Relaxed structures from a DFT study of interstitial Ir in Al3Ir (P63/mmc)

They can include metastable forms and reference structures, such as a clean host or a free molecule. Learned potentials proposed many of the starting structures, and made any amorphous part.

A periodic cell (Al144Ir49), relaxed in r2SCAN:
193
Lattice="12.8153 -7.3989 0 0 14.7978 0 0 0 15.4911" pbc="T T T"
Al 10.716 -6.144 0.63
Al 4.28 -2.46 0.626
Al 8.548 -2.475 0.627
Al 12.707 -2.406 0.575
Al 2.138 1.109 0.574
Al 10.689 1.237 0.627
Al 6.375 1.253 0.63
Al 8.545 4.924 0.627
Al 12.811 4.938 0.626
Al 4.383 4.995 0.575
Al 2.139 8.592 0.631
Al 6.401 8.635 0.627
Al 2.138 3.7 1.022
Ir 12.758 -4.967 1.862
Ir 8.54 -4.928 1.942
Al 6.409 -3.699 1.933
Ir 6.408 -1.24 1.942
Ir 10.652 -1.216 1.933
Al 8.523 0.013 1.929
Ir 4.333 2.433 1.864
Ir 8.551 2.471 1.942
Ir 12.811 2.468 1.943
Al 10.682 3.699 1.935
Ir 2.139 6.233 1.868
Ir 6.439 6.183 1.933
Ir 10.682 6.158 1.942
Al 8.568 7.412 1.929
Ir 4.28 9.867 1.943
Al 2.138 11.072 1.93
Ir 2.138 13.531 1.932
Al 10.674 -3.695 1.999
Al 4.274 -0.008 1.995
Al 12.81 0.003 1.992
Al 6.417 3.705 1.995
Al 4.282 7.402 1.995
Al 0.002 14.789 1.994
Al 10.714 -6.148 3.273
Al 8.536 -2.462 3.258
Al 12.786 -2.448 3.256
Al 2.137 1.193 3.255
Al 10.675 1.239 3.258
Al 6.377 1.253 3.273
Al 4.304 4.949 3.256
Al 8.554 4.936 3.258
Al 2.137 8.593 3.275
Al 6.417 8.639 3.258
Al 0 12.323 3.257
Al 4.276 12.322 3.257
Ir 2.136 3.694 3.422
Al 6.425 -1.226 4.495
Al 10.674 -1.228 4.504
Al 0.062 2.503 4.48
Al 4.212 2.502 4.481
Al 8.549 2.451 4.495
Al 2.139 6.092 4.483
Al 6.416 6.171 4.504
Al 10.666 6.171 4.495
Al 0.015 9.877 4.496
Al 4.261 9.876 4.496
Al 8.543 9.85 4.495
Al 2.139 13.555 4.504
Al 12.804 -7.383 5.747
Al 10.687 -3.717 5.749
Al 6.41 -3.698 5.81
Ir 4.283 -2.462 5.804
Ir 8.543 -2.474 5.804
Al 4.288 0.015 5.75
Ir 6.449 1.212 5.83
Ir 10.689 1.241 5.804
Al 6.405 3.681 5.75
Al 10.682 3.701 5.812
Ir 8.548 4.924 5.804
Ir 12.809 4.937 5.804
Al 0.022 7.406 5.751
Al 4.255 7.406 5.754
Ir 6.403 8.64 5.804
Ir 10.643 8.611 5.83
Ir 2.138 8.678 5.832
Ir 12.749 -2.424 5.921
Al 8.567 -0.011 5.854
Ir 2.139 1.157 5.919
Al 2.139 3.702 5.92
Ir 4.345 4.975 5.92
Al 8.524 7.388 5.853
Al 2.138 11.124 5.854
Al 8.56 -4.914 7.126
Al 12.801 -4.941 7.132
Al 10.717 -1.253 7.135
Al 2.137 -1.19 7.134
Al 6.387 -1.228 7.126
Al 12.81 2.446 7.127
Al 4.292 2.459 7.132
Al 8.531 2.485 7.126
Al 6.376 6.146 7.135
Al 2.138 6.186 7.133
Al 10.705 6.172 7.126
Al 4.282 9.846 7.127
Al 8.543 -2.444 8.359
Al 6.416 1.231 8.377
Al 10.662 1.227 8.359
Al 2.139 1.262 8.396
Al 0.025 4.92 8.397
Al 4.251 4.921 8.397
Al 8.55 4.955 8.359
Al 2.139 8.64 8.378
Al 6.43 8.625 8.359
Al 10.676 8.63 8.376
Al 0.019 12.319 8.359
Al 4.257 12.32 8.359
Ir 8.548 -4.924 9.683
Al 6.41 -3.699 9.675
Al 10.681 -3.692 9.671
Ir 6.402 -1.234 9.683
Ir 10.667 -1.224 9.691
Al 0.008 -0.003 9.67
Al 4.269 -0.003 9.671
Al 8.532 0.009 9.706
Al 12.812 -0.002 9.671
Ir 0 2.466 9.704
Ir 4.277 2.466 9.704
Ir 8.544 2.475 9.683
Ir 12.813 2.462 9.683
Al 2.138 3.701 9.716
Al 6.411 3.707 9.67
Al 10.682 3.7 9.677
Ir 2.138 6.17 9.705
Ir 6.425 6.175 9.691
Ir 10.689 6.165 9.682
Al 4.28 7.397 9.672
Al 8.559 7.408 9.705
Ir 4.279 9.861 9.683
Al 2.138 11.084 9.706
Ir 2.138 13.55 9.69
Al 10.713 -6.147 11.014
Al 4.274 -2.467 11
Al 8.544 -2.465 11
Al 12.805 -2.457 10.996
Al 2.138 1.219 10.996
Al 10.68 1.234 11
Al 6.379 1.252 11.014
Al 4.287 4.941 10.996
Al 8.547 4.934 11
Al 2.138 8.597 11.015
Al 6.412 8.634 11
Al 0.003 12.331 11
Al 8.546 -4.928 12.24
Al 2.139 -1.226 12.234
Al 6.407 -1.235 12.24
Al 10.687 -1.236 12.235
Al 8.547 2.471 12.24
Al 12.813 2.466 12.24
Al 6.404 6.164 12.235
Al 10.685 6.164 12.24
Al 4.278 9.864 12.24
Al 0.058 2.499 12.262
Al 4.218 2.499 12.262
Al 2.139 6.102 12.263
Ir 12.76 -2.433 13.505
Al 8.541 0.003 13.531
Ir 2.138 1.168 13.505
Ir 4.331 4.966 13.505
Al 8.55 7.402 13.531
Al 2.138 11.094 13.531
Al 6.41 -3.699 13.571
Al 10.674 -3.705 13.56
Ir 8.538 -2.462 13.559
Al 4.284 -0.003 13.56
Ir 6.418 1.229 13.56
Ir 10.674 1.239 13.559
Al 6.418 3.693 13.559
Al 10.682 3.7 13.572
Ir 8.554 4.937 13.559
Al 0.004 7.409 13.56
Al 4.272 7.409 13.561
Al 12.808 7.396 13.559
Ir 2.138 8.642 13.561
Ir 6.417 8.638 13.559
Ir 10.674 8.628 13.56
Ir 0.002 12.323 13.558
Ir 4.275 12.323 13.559
Al 2.138 3.7 13.806
Al 6.417 -1.223 14.881
Al 10.635 -1.205 14.852
Al 0.036 2.486 14.874
Al 4.24 2.487 14.875
Al 8.54 2.456 14.881
Al 2.137 6.124 14.877
Al 6.457 6.193 14.852
Al 10.675 6.177 14.881
Al 0.015 9.866 14.881
Al 4.262 9.867 14.881
Al 8.551 9.855 14.881
Al 2.138 13.512 14.852

A periodic cell (Al144Ir49), relaxed in r2SCAN:
193
Lattice="12.8153 -7.3989 0 0 14.7978 0 0 0 15.4911" pbc="T T T"
Al 10.712 -6.074 0.574
Al 4.263 -2.454 0.621
Al 8.682 -2.495 0.591
Al 6.333 1.231 0.619
Al 12.784 4.84 0.62
Al 8.563 4.912 0.622
Al 4.32 5.168 0.641
Al 6.368 8.595 0.648
Al 2.168 1.081 0.687
Al 10.557 1.348 0.713
Al 2.404 8.587 0.661
Al 12.685 -2.615 0.79
Al 0.005 7.464 1.071
Al 2.19 3.643 1.298
Ir 12.755 -5.119 1.778
Al 6.456 -3.668 1.828
Ir 2.211 6.285 1.846
Ir 8.542 -4.933 1.897
Ir 6.404 -1.202 1.944
Ir 10.595 -1.192 1.915
Ir 8.407 2.558 1.885
Al 6.302 3.777 1.939
Ir 10.689 6.113 1.94
Ir 6.478 6.229 1.88
Al 8.596 7.417 1.871
Ir 4.385 9.899 1.875
Ir 2.167 13.378 1.889
Al 0.073 14.693 1.934
Al 8.528 0.091 1.968
Ir 4.316 2.36 1.965
Ir 12.744 2.515 1.965
Al 2.159 10.947 1.982
Al 4.213 -0.057 2.093
Al 10.603 3.661 2.107
Al 10.71 -3.705 2.251
Al 4.324 7.434 2.255
Al 8.393 -2.371 3.175
Al 6.458 1.274 3.243
Al 10.778 8.454 3.178
Al 0.065 12.352 3.237
Al 12.735 -1.285 3.308
Al 3.82 4.582 3.285
Al 8.444 4.978 3.259
Al 1.496 8.349 3.3
Al 6.597 8.747 3.323
Al 4.289 12.216 3.259
Al 11.149 0.826 3.412
Al 1.903 1.725 3.43
Ir 1.238 4.162 3.473
Al 9.213 -4.579 4.398
Al 12.106 -4.418 4.407
Al 2.233 -1.108 4.433
Al 8.719 2.45 4.422
Al 6.203 6.163 4.42
Al 4.149 9.67 4.405
Al 10.621 -2.141 4.468
Al 6.368 -1.209 4.512
Al 4.335 2.276 4.546
Al 10.674 6.11 4.501
Al 12.715 2.643 4.556
Al 2.24 6.171 4.593
Al 12.761 0.055 5.534
Al 0.057 0.093 5.629
Al 8.486 7.438 5.645
Al 6.392 11.001 5.621
Al 8.653 -0.022 5.691
Al 2.124 3.633 5.66
Al 6.457 3.668 5.742
Ir 8.467 -2.49 5.794
Ir 6.485 1.194 5.807
Ir 8.542 4.977 5.808
Ir 6.297 8.553 5.847
Ir 10.673 8.591 5.789
Ir 2.135 8.675 5.835
Al 2.145 11.134 5.767
Ir 4.308 12.298 5.811
Ir 0.012 12.399 5.798
Ir 2.292 1.122 5.918
Ir 10.669 1.406 5.896
Ir 4.334 4.886 5.851
Ir 12.743 -2.414 5.983
Al 4.373 -0.067 5.96
Al 10.675 3.807 5.953
Al 4.208 7.346 5.957
Al 10.66 -3.718 6.663
Al 8.377 9.782 7.026
Al 6.509 -1.319 7.131
Al 10.777 -1.043 7.054
Al 0.168 2.409 7.054
Al 8.525 2.434 7.095
Al 4.255 2.518 7.145
Al 6.452 6.135 7.086
Al 10.694 6.293 7.119
Al 0.035 9.788 7.149
Al 4.281 9.9 7.078
Al 2.092 13.561 7.103
Al 1.987 6.112 7.175
Al 10.68 -6.043 8.308
Al 8.67 -2.523 8.31
Al 4.265 -2.443 8.349
Al 8.581 4.913 8.346
Al 12.723 -2.531 8.409
Al 2.186 1.195 8.414
Al 6.394 1.199 8.352
Al 10.664 1.292 8.411
Al 12.786 4.911 8.351
Al 4.269 4.984 8.371
Al 2.193 8.608 8.369
Al 6.346 8.585 8.376
Al 10.668 -3.711 9.511
Al 6.411 -3.688 9.619
Al 8.56 7.383 9.628
Al 12.812 7.377 9.642
Ir 6.388 -1.224 9.685
Ir 10.674 -1.177 9.71
Al 4.268 -0.005 9.741
Al 8.528 -0.004 9.661
Ir 0.046 2.426 9.702
Ir 4.278 2.461 9.711
Ir 8.533 2.47 9.682
Al 2.139 3.704 9.663
Al 6.403 3.699 9.651
Al 10.678 3.689 9.745
Ir 10.684 6.134 9.676
Ir 2.154 6.175 9.727
Ir 6.416 6.156 9.681
Al 0.009 7.396 9.662
Ir 8.481 9.821 9.674
Ir 0.004 9.868 9.712
Ir 4.274 9.863 9.67
Al 2.141 11.085 9.665
Ir 2.143 13.541 9.69
Al 4.284 7.397 9.765
Al 10.696 -6.159 10.944
Al 8.568 -2.47 10.957
Al 12.803 -2.472 11.002
Al 2.11 1.244 11.015
Al 10.686 1.194 11.022
Al 6.416 1.257 10.996
Al 4.255 4.897 11.01
Al 8.521 4.944 10.988
Al 2.103 8.626 11.009
Al 6.453 8.652 10.992
Al 0.032 12.32 11
Al 4.289 12.298 10.989
Al 8.588 -4.923 12.216
Al 12.814 -4.905 12.244
Al 2.176 -1.222 12.237
Al 6.412 -1.22 12.235
Al 8.577 2.472 12.235
Al 6.375 6.171 12.225
Al 10.689 6.154 12.228
Al 4.264 9.82 12.219
Al 10.714 -1.249 12.272
Al 4.252 2.444 12.282
Al 12.798 2.44 12.29
Al 2.119 6.159 12.291
Ir 4.29 -2.47 13.539
Ir 8.534 -2.484 13.527
Ir 12.793 -2.504 13.531
Al 0.003 0.007 13.521
Al 8.559 -0.02 13.543
Ir 2.16 1.18 13.542
Ir 6.437 1.213 13.537
Al 6.418 3.68 13.535
Ir 4.33 4.934 13.544
Ir 8.549 4.936 13.539
Al 8.547 7.395 13.498
Ir 6.413 8.625 13.539
Ir 10.667 8.617 13.503
Ir 2.192 8.677 13.539
Al 2.137 11.107 13.541
Al 6.417 11.091 13.484
Ir 0.006 12.353 13.543
Al 10.674 -3.71 13.615
Al 4.299 -0.002 13.622
Ir 10.63 1.275 13.555
Al 10.695 3.714 13.614
Al 4.267 7.385 13.622
Al 2.155 3.695 13.695
Al 0.009 7.41 13.761
Al 0.088 2.439 14.842
Al 6.474 6.171 14.84
Al 4.335 9.911 14.832
Al 6.453 -1.261 14.887
Al 10.754 -1.152 14.898
Al 4.222 2.543 14.938
Al 8.49 2.458 14.851
Al 2.022 6.114 14.903
Al 10.691 6.196 14.881
Al 0.049 9.765 14.934
Al 8.501 9.837 14.857
Al 2.108 13.515 14.856

A periodic cell (Al144Ir49), relaxed in r2SCAN:
193
Lattice="12.8153 -7.3989 0 0 14.7978 0 0 0 15.4911" pbc="T T T"
Al 10.655 1.147 0.62
Al 6.434 1.215 0.625
Al 2.173 1.539 0.566
Al 4.223 4.895 0.616
Al 8.58 4.966 0.602
Al 2.128 8.635 0.626
Al 6.504 8.66 0.615
Al 0.032 12.174 0.626
Al 4.224 12.312 0.631
Al 8.408 -2.357 0.691
Al 0.249 4.928 0.667
Al 10.62 8.492 0.745
Al 10.683 -3.655 1.058
Al 0.102 -0.048 1.204
Ir 0.074 2.604 1.812
Ir 10.612 5.993 1.827
Al 4.345 7.436 1.842
Ir 6.28 -1.154 1.887
Al 4.172 0.062 1.88
Ir 8.537 2.429 1.943
Ir 4.307 2.525 1.893
Al 6.437 3.712 1.893
Ir 2.267 6.227 1.871
Ir 6.45 6.175 1.943
Ir 0.018 9.718 1.906
Ir 8.478 9.875 1.948
Al 6.409 -3.621 2.028
Ir 10.625 -1.184 1.958
Al 10.72 3.608 1.951
Al 0.033 7.274 2.006
Ir 4.297 9.888 1.952
Ir 2.178 13.443 1.979
Al 8.474 -0.035 2.091
Al 8.6 7.397 2.101
Al 2.103 11.029 2.061
Al 2.148 3.762 2.266
Al 1.881 0.999 3.202
Al 10.723 1.251 3.234
Al 8.571 4.859 3.224
Al 4.34 5.003 3.248
Al 6.344 8.633 3.228
Al 10.628 -5.138 3.316
Al 9.144 -2.831 3.332
Al 12.117 -2.808 3.292
Al 4.297 -2.41 3.258
Al 6.31 1.241 3.26
Al 12.721 5.273 3.291
Al 2.168 8.542 3.265
Ir 12.122 -6.96 3.447
Al 6.588 -1.303 4.408
Al 4.125 2.476 4.433
Al 1.979 6.002 4.383
Al 0.064 9.96 4.446
Al 8.526 2.403 4.485
Al 0.219 2.491 4.537
Al 6.475 6.17 4.492
Al 10.491 6.312 4.46
Al 4.248 9.905 4.498
Al 2.164 13.461 4.542
Al 10.64 -1.064 4.558
Al 8.38 9.73 4.577
Al 10.674 -3.696 5.513
Al 4.323 -0.029 5.719
Al 10.689 3.739 5.707
Al 4.227 7.366 5.693
Al 0.005 14.778 5.729
Ir 6.429 1.228 5.819
Ir 10.671 1.258 5.803
Al 6.392 3.675 5.762
Ir 4.289 4.924 5.806
Ir 8.517 4.915 5.808
Ir 0.02 4.963 5.828
Al 0.007 7.428 5.801
Ir 2.142 8.634 5.824
Ir 6.345 8.61 5.809
Ir 4.28 12.31 5.83
Ir 8.513 -2.44 5.85
Al 8.544 0.011 5.916
Ir 2.228 1.226 5.853
Al 2.152 3.699 5.919
Al 2.167 11.073 5.911
Al 6.405 11.088 5.859
Ir 0.054 12.252 5.889
Al 8.489 7.381 5.971
Ir 10.574 8.616 5.952
Al 12.698 -4.953 7.131
Al 10.708 -1.353 7.143
Al 2.141 -1.184 7.14
Al 6.371 -1.235 7.092
Al 4.311 2.413 7.094
Al 8.57 2.522 7.116
Al 12.769 2.468 7.108
Al 6.331 6.144 7.124
Al 10.757 6.147 7.115
Al 2.149 6.204 7.072
Al 4.293 9.796 7.134
Al 8.665 -4.848 7.162
Al 8.506 -2.419 8.387
Al 6.449 1.224 8.36
Al 10.666 1.186 8.356
Al 2.119 1.283 8.366
Al 0.068 4.912 8.366
Al 4.23 4.889 8.352
Al 8.552 4.983 8.357
Al 2.11 8.641 8.364
Al 6.473 8.634 8.361
Al 10.661 8.573 8.417
Al 0.042 12.313 8.392
Al 4.265 12.301 8.371
Al 10.68 -3.703 9.646
Al 4.267 0.006 9.637
Al 10.693 3.681 9.644
Al 4.287 7.399 9.628
Ir 8.542 -4.928 9.712
Al 6.402 -3.693 9.702
Ir 6.402 -1.225 9.673
Ir 10.676 -1.24 9.696
Al 8.544 -0.001 9.733
Ir 0.002 2.463 9.703
Ir 4.293 2.472 9.671
Ir 8.555 2.46 9.675
Al 2.147 3.694 9.742
Al 6.428 3.704 9.657
Ir 2.153 6.16 9.655
Ir 6.419 6.167 9.677
Ir 10.687 6.151 9.698
Al 0.007 7.375 9.681
Al 8.551 7.397 9.75
Ir 0.012 9.839 9.685
Ir 4.275 9.862 9.689
Al 2.141 11.088 9.723
Ir 2.138 13.557 9.705
Al 0.005 14.791 9.692
Al 10.698 -6.138 11.024
Al 8.562 -2.497 11.015
Al 12.784 -2.493 11.005
Al 4.259 -2.423 11.009
Al 2.141 1.204 10.995
Al 6.386 1.239 10.994
Al 10.711 1.222 11.002
Al 8.589 4.907 10.998
Al 12.8 4.925 11.004
Al 4.314 4.957 10.986
Al 2.162 8.602 10.996
Al 6.399 8.647 11.008
Al 6.446 -1.241 12.231
Al 8.55 2.434 12.236
Al 4.249 2.484 12.219
Al 2.129 6.123 12.212
Al 6.457 6.172 12.239
Al 0.041 9.873 12.237
Al 4.263 9.897 12.247
Al 8.576 -4.942 12.29
Al 10.668 -1.262 12.285
Al 0.011 2.435 12.289
Al 10.725 6.213 12.264
Al 2.078 13.567 12.293
Ir 8.482 -2.427 13.546
Al 4.29 -0.018 13.505
Ir 2.214 1.246 13.511
Ir 6.421 1.24 13.543
Ir 10.685 1.242 13.546
Al 6.422 3.701 13.515
Al 10.679 3.696 13.515
Ir 4.295 4.937 13.532
Ir 8.541 4.917 13.535
Ir 0.057 4.975 13.527
Al 0.003 7.404 13.535
Al 4.284 7.4 13.492
Ir 2.152 8.633 13.544
Ir 10.658 8.602 13.529
Ir 0.009 12.268 13.523
Ir 4.293 12.313 13.546
Al 8.558 0.005 13.613
Al 2.144 3.696 13.609
Al 8.548 7.389 13.621
Ir 6.404 8.617 13.555
Al 2.153 11.106 13.622
Al 6.416 11.078 13.565
Al 10.675 -3.681 13.764
Al 0.025 0.005 13.833
Al 6.344 -1.231 14.849
Al 4.355 2.466 14.832
Al 2.194 6.217 14.825
Al 8.626 -4.865 14.914
Al 12.69 -4.913 14.88
Al 10.726 -1.333 14.928
Al 2.123 -1.14 14.949
Al 12.79 2.402 14.856
Al 8.558 2.484 14.883
Al 10.746 6.125 14.863
Al 6.386 6.158 14.886
Al 4.299 9.839 14.892

A periodic cell (Al144Ir49), relaxed in r2SCAN:
193
Lattice="12.8153 -7.3989 0 0 14.7978 0 0 0 15.4911" pbc="T T T"
Al 8.439 -2.38 0.602
Al 4.255 4.807 0.614
Al 0.041 4.937 0.63
Al 8.497 4.965 0.647
Al 10.693 8.581 0.588
Al 2.098 8.71 0.584
Al 6.424 8.665 0.638
Al 0.145 12.387 0.559
Al 10.667 1.199 0.655
Al 1.965 1.29 0.678
Al 6.57 1.317 0.705
Al 4.171 12.144 0.677
Al 4.288 0.019 1.069
Ir 2.205 13.513 1.75
Ir 12.656 -4.82 1.814
Al 10.575 -3.631 1.772
Al 10.74 3.754 1.776
Al 4.272 7.292 1.78
Ir 4.279 9.693 1.836
Ir 6.482 -1.208 1.938
Ir 10.64 -1.198 1.922
Ir 12.813 2.424 1.897
Ir 4.276 2.508 1.943
Ir 8.651 2.546 1.886
Ir 2.12 6.098 1.934
Ir 6.406 6.123 1.924
Ir 10.614 6.213 1.881
Ir 8.464 9.906 1.926
Al 12.803 -0.035 1.965
Al 8.491 7.432 1.991
Al 6.295 11.122 2.042
Al 0.009 0.068 2.074
Al 8.556 0.099 2.11
Al 2.076 3.607 2.104
Al 6.462 3.662 2.087
Al 2.187 11.044 2.198
Al 12.708 4.928 3.14
Al 10.613 -5.973 3.187
Al 8.58 -2.49 3.221
Al 4.274 4.99 3.232
Al 2.233 8.457 3.176
Al 12.717 -2.591 3.3
Al 4.327 -1.558 3.263
Al 2.842 0.719 3.325
Al 5.735 0.881 3.333
Al 10.799 1.43 3.328
Al 8.745 4.937 3.312
Al 6.229 8.649 3.311
Ir 0.896 -0.462 4.26
Al 0.23 1.973 4.302
Al 3.8 10.273 4.321
Al 8.351 2.354 4.41
Al 11.13 6.52 4.446
Al 0.638 10.15 4.432
Al 2.214 12.384 4.424
Al 10.66 -1.117 4.474
Al 2.068 6.147 4.495
Al 6.504 6.123 4.474
Al 8.489 9.825 4.489
Al 6.554 -1.327 4.557
Al 4.17 2.645 4.554
Al 4.238 0.006 5.48
Al 10.625 3.667 5.476
Al 10.734 -3.641 5.639
Al 4.345 7.439 5.626
Ir 10.632 -6.057 5.768
Ir 4.354 -2.506 5.818
Ir 8.544 -2.495 5.788
Ir 12.78 -2.278 5.843
Al 12.789 0.153 5.751
Ir 6.406 1.234 5.835
Al 2.059 3.806 5.798
Ir 4.258 4.987 5.793
Al 8.646 7.322 5.793
Ir 6.54 8.542 5.848
Ir 2.204 8.585 5.767
Al 6.42 11.008 5.765
Al 8.492 -0.03 5.904
Ir 10.563 1.201 5.857
Al 6.351 3.683 5.862
Ir 12.737 4.814 5.888
Ir 8.469 4.87 5.853
Ir 2.193 1.421 5.954
Al 12.759 -7.341 6.435
Al 2.128 11.034 6.661
Al 2.263 -1.083 6.94
Al 12.78 -4.779 7.044
Al 4.391 9.751 7.019
Al 8.615 -4.93 7.114
Al 6.266 -1.203 7.141
Al 10.685 -1.244 7.112
Al 8.581 2.505 7.084
Al 12.544 2.513 7.072
Al 10.628 5.933 7.09
Al 6.385 6.188 7.11
Al 2.164 6.26 7.112
Al 4.236 2.375 7.158
Al 8.495 -2.438 8.337
Al 4.258 4.903 8.343
Al 10.726 8.556 8.285
Al 2.083 8.734 8.289
Al 4.193 12.251 8.325
Al 0.111 12.386 8.321
Al 10.614 1.188 8.392
Al 2.043 1.26 8.382
Al 6.448 1.263 8.367
Al 8.474 4.93 8.384
Al 0.025 4.984 8.367
Al 6.459 8.641 8.372
Al 12.793 7.405 9.527
Al 2.123 11.088 9.462
Al 10.648 -3.696 9.601
Al 4.274 0.011 9.607
Al 10.682 3.715 9.602
Al 4.253 7.386 9.609
Ir 8.51 -4.91 9.688
Ir 12.788 -4.878 9.681
Al 6.388 -3.678 9.681
Ir 2.156 -1.194 9.692
Ir 6.413 -1.214 9.696
Ir 10.658 -1.228 9.685
Al 8.532 0.009 9.741
Al 12.811 -0.008 9.682
Ir 12.756 2.422 9.685
Ir 4.281 2.482 9.72
Ir 8.535 2.474 9.684
Al 2.13 3.694 9.703
Al 6.401 3.705 9.726
Ir 2.127 6.145 9.68
Ir 6.399 6.164 9.685
Ir 10.618 6.166 9.679
Al 8.53 7.42 9.688
Ir 4.318 9.824 9.669
Al 10.696 -6.142 10.941
Al 2.151 8.659 10.933
Al 0.014 12.339 10.933
Al 8.536 -2.478 10.989
Al 12.771 -2.477 10.987
Al 2.135 1.207 10.98
Al 6.359 1.225 11.008
Al 10.684 1.28 11.005
Al 4.259 4.945 10.996
Al 8.573 4.928 10.998
Al 6.371 8.627 10.989
Al 4.234 12.349 10.951
Al 2.145 -1.225 12.222
Al 10.658 -1.198 12.234
Al 8.495 2.448 12.231
Al 0.023 2.456 12.208
Al 2.101 6.178 12.224
Al 6.427 6.155 12.236
Al 10.694 6.203 12.213
Al 8.531 9.842 12.228
Al 0.029 9.873 12.215
Al 4.262 9.906 12.202
Al 6.379 -1.227 12.266
Al 4.252 2.461 12.279
Ir 10.67 -6.159 13.512
Al 10.68 -3.693 13.482
Ir 8.56 -2.474 13.539
Ir 12.805 -2.441 13.533
Ir 2.086 1.275 13.521
Ir 6.468 1.279 13.549
Al 10.665 3.703 13.458
Ir 8.533 4.943 13.542
Ir 12.795 4.925 13.497
Ir 4.264 4.965 13.548
Al 4.271 7.41 13.478
Ir 2.129 8.631 13.512
Ir 6.415 8.629 13.542
Ir 4.274 12.277 13.512
Al 6.42 -3.694 13.562
Al 8.537 -0.01 13.604
Al 12.807 0.014 13.559
Ir 10.675 1.237 13.554
Al 2.136 3.722 13.582
Al 6.388 3.717 13.595
Al 8.545 7.4 13.573
Al 12.809 7.395 13.56
Al 2.124 11.102 13.562
Al 4.281 0.013 13.713
Al 12.762 -4.894 14.809
Al 2.223 -1.168 14.814
Al 8.602 2.515 14.848
Al 4.284 9.807 14.813
Al 8.555 -4.898 14.872
Al 10.683 -1.255 14.874
Al 6.279 -1.176 14.912
Al 4.269 2.346 14.915
Al 12.755 2.492 14.854
Al 10.679 6.115 14.852
Al 2.162 6.188 14.872
Al 6.367 6.186 14.878
